Relaxed structures: I-42d MgGeP2(001) on P63/mmc InGaO3(11-20)

2 cells of MgGeP2(001) on 1 of InGaO3(11-20), with [010] along [1-100]; the film is strained by +4.7% and +0.1% in the plane and −3.3% along its normal. The learned potential PET-MAD placed the film on the substrate, for up to three pairs of terminations. DFT then relaxed up to 6 Å on each side of the interface, with the rest of the substrate held and the rest of the film rigid, and the same atoms of each slab alone.

The interface (22 Ga, 14 Ge, 22 In, 14 Mg, 66 O and 28 P atoms), relaxed in r2SCAN+rVV10:
166
Lattice="5.753 0 0 0 12.0271 0 0 0 50.4" pbc="T T F"
O 3.847 4.84 7.046
O 1.907 10.853 7.05
O 4.141 1.071 7.094
O 1.613 7.084 7.094
O 0.245 3.335 7.153
O 5.511 9.346 7.151
Ga 4.187 2.96 7.327
In 0.028 5.654 7.25
Ga 1.568 8.974 7.326
In 5.726 11.667 7.25
In 2.872 0.064 8.67
O 0.965 1.006 8.69
In 2.881 6.08 8.669
O 4.788 7.021 8.689
O 2.98 2.9 8.795
Ga 1.085 2.981 8.782
O 2.774 8.911 8.795
Ga 4.669 8.995 8.78
O 1.109 4.961 8.955
O 4.646 10.973 8.954
O 0.05 2.939 10.415
O 3.876 4.973 10.411
O 5.703 8.95 10.415
O 1.877 10.986 10.411
In 5.741 0.053 10.461
O 3.823 1.057 10.465
Ga 3.882 3.018 10.476
In 0.012 6.068 10.461
O 1.93 7.071 10.465
Ga 1.872 9.032 10.476
In 2.877 0 12.098
O 0.959 1.052 12.098
Ga 0.959 3.007 12.098
O 2.877 3.007 12.098
O 0.959 4.962 12.098
In 2.877 6.014 12.098
O 4.794 7.065 12.098
O 2.877 9.02 12.098
Ga 4.794 9.02 12.098
O 4.794 10.976 12.098
In 0 0 13.759
O 3.835 1.052 13.759
O 0 3.007 13.759
Ga 3.835 3.007 13.759
O 3.835 4.962 13.759
In 0 6.014 13.759
O 1.918 7.065 13.759
O 0 9.02 13.759
Ga 1.918 9.02 13.759
O 1.918 10.976 13.759
In 2.877 0 15.419
O 0.959 1.052 15.419
Ga 0.959 3.007 15.419
O 2.877 3.007 15.419
O 0.959 4.962 15.419
In 2.877 6.014 15.419
O 4.794 7.065 15.419
O 2.877 9.02 15.419
Ga 4.794 9.02 15.419
O 4.794 10.976 15.419
In 0 0 17.08
O 3.835 1.052 17.08
O 0 3.007 17.08
Ga 3.835 3.007 17.08
O 3.835 4.962 17.08
In 0 6.014 17.08
O 1.918 7.065 17.08
O 0 9.02 17.08
Ga 1.918 9.02 17.08
O 1.918 10.976 17.08
In 2.877 0 18.741
O 0.959 1.052 18.741
Ga 0.959 3.007 18.741
O 2.877 3.007 18.741
O 0.959 4.962 18.741
In 2.877 6.014 18.741
O 4.794 7.065 18.741
O 2.877 9.02 18.741
Ga 4.794 9.02 18.741
O 4.794 10.976 18.741
In 5.743 0.001 20.411
O 3.849 1.06 20.384
O 0.002 2.985 20.386
Ga 3.84 3.036 20.354
O 3.846 4.989 20.449
In 0.008 6.019 20.411
O 1.904 7.073 20.388
Ga 1.913 9.047 20.357
O 5.75 9.001 20.384
O 1.908 11.001 20.453
O 2.786 2.925 21.9
O 2.962 8.935 21.911
Ga 0.913 2.921 22.04
O 1.059 4.998 22.034
Ga 4.836 8.939 22.035
O 4.685 11.014 22.035
In 2.9 0.149 22.134
In 2.853 6.146 22.137
O 0.89 0.931 22.19
O 4.853 6.95 22.189
O 5.538 3.258 23.466
O 0.213 9.268 23.456
Ga 3.707 3.015 23.558
Ga 2.035 9.012 23.555
In 5.612 5.452 23.703
In 0.167 11.455 23.699
O 3.398 4.805 23.946
O 3.25 1.326 23.964
O 2.424 7.305 23.974
O 2.337 10.809 23.969
Mg 2.982 0.054 25.384
Mg 3.017 6.147 25.397
P 5.516 0.397 25.915
P 5.596 6.579 25.901
Ge 0.386 4.746 27.095
Ge 0.416 10.657 27.139
P 4.91 2.952 27.686
P 4.911 8.909 27.767
P 2.322 5.595 27.854
P 2.321 11.573 27.87
Mg 0.767 1.381 28.952
Mg 0.787 7.376 29.017
Ge 3.683 4.269 29.196
Ge 3.699 10.287 29.228
P 2.381 2.775 30.424
P 4.97 5.815 30.413
P 4.987 11.85 30.411
P 2.39 8.799 30.45
Ge 3.685 1.293 31.703
Mg 0.806 4.303 31.724
Ge 3.685 7.307 31.703
Mg 0.806 10.316 31.724
P 2.243 -0.001 32.988
P 5.125 2.589 32.99
P 2.243 6.013 32.988
P 5.125 8.602 32.99
Ge 0.806 1.293 34.283
Mg 3.681 4.302 34.252
Ge 0.806 7.306 34.283
Mg 3.681 10.316 34.252
P 2.072 2.799 35.548
P 5.292 5.802 35.55
P 2.072 8.812 35.548
P 5.292 11.816 35.55
Mg 3.683 1.296 36.843
Ge 0.808 4.3 36.822
Mg 3.683 7.31 36.843
Ge 0.808 10.314 36.822
P 5.141 2.987 38.143
P 2.243 5.618 38.082
P 5.141 9 38.143
P 2.243 11.631 38.082
Mg 0.844 1.262 39.44
Ge 3.656 4.317 39.361
Mg 0.844 7.275 39.44
Ge 3.656 10.33 39.361
P 2.402 2.867 40.722
P 4.911 5.772 40.696
P 2.402 8.881 40.722
P 4.911 11.785 40.696
Ge 4.094 1.645 41.775
Ge 4.094 7.658 41.775
Mg 0.474 4.051 42.04
Mg 0.474 10.064 42.04
P 5.492 2.083 43.359
P 5.492 8.097 43.359

The strained slab of I-42d MgGeP2(001) alone (14 Ge, 14 Mg and 28 P atoms), relaxed in r2SCAN+rVV10:
56
Lattice="5.753 0 0 0 12.0271 0 0 0 32" pbc="T T F"
P 0.093 0.381 7.068
P 0.094 6.395 7.069
Mg 3.724 1.037 8.167
Mg 3.725 7.05 8.168
Ge 0.44 4.812 8.494
Ge 0.44 10.826 8.493
P 4.988 3.045 9.448
P 4.988 9.059 9.448
P 2.252 11.62 9.65
P 2.252 5.607 9.65
Mg 0.755 1.376 10.729
Mg 0.755 7.389 10.73
Ge 3.655 4.283 10.928
Ge 3.655 10.297 10.928
P 4.945 5.843 12.119
P 4.946 11.857 12.119
P 2.363 2.797 12.16
P 2.363 8.811 12.16
Ge 3.649 1.304 13.418
Mg 0.77 4.313 13.439
Ge 3.649 7.317 13.418
Mg 0.77 10.327 13.439
P 2.207 0.01 14.704
P 5.089 2.599 14.705
P 2.207 6.023 14.704
P 5.089 8.613 14.705
Ge 0.771 1.303 15.998
Mg 3.646 4.312 15.967
Ge 0.771 7.317 15.998
Mg 3.646 10.326 15.967
P 2.037 2.809 17.263
P 5.256 5.812 17.265
P 2.037 8.822 17.263
P 5.256 11.826 17.265
Ge 0.772 4.311 18.538
Ge 0.772 10.324 18.538
Mg 3.647 1.306 18.558
Mg 3.647 7.32 18.558
P 2.207 5.628 19.797
P 2.207 11.642 19.797
P 5.105 2.997 19.859
P 5.105 9.011 19.859
Ge 3.621 4.327 21.076
Ge 3.621 10.341 21.076
Mg 0.808 1.272 21.155
Mg 0.808 7.286 21.155
P 2.366 2.878 22.437
P 4.875 5.782 22.411
P 2.366 8.891 22.437
P 4.875 11.796 22.411
Ge 4.058 1.655 23.49
Ge 4.058 7.668 23.49
Mg 0.438 4.061 23.756
Mg 0.438 10.075 23.756
P 5.456 2.094 25.074
P 5.456 8.107 25.074
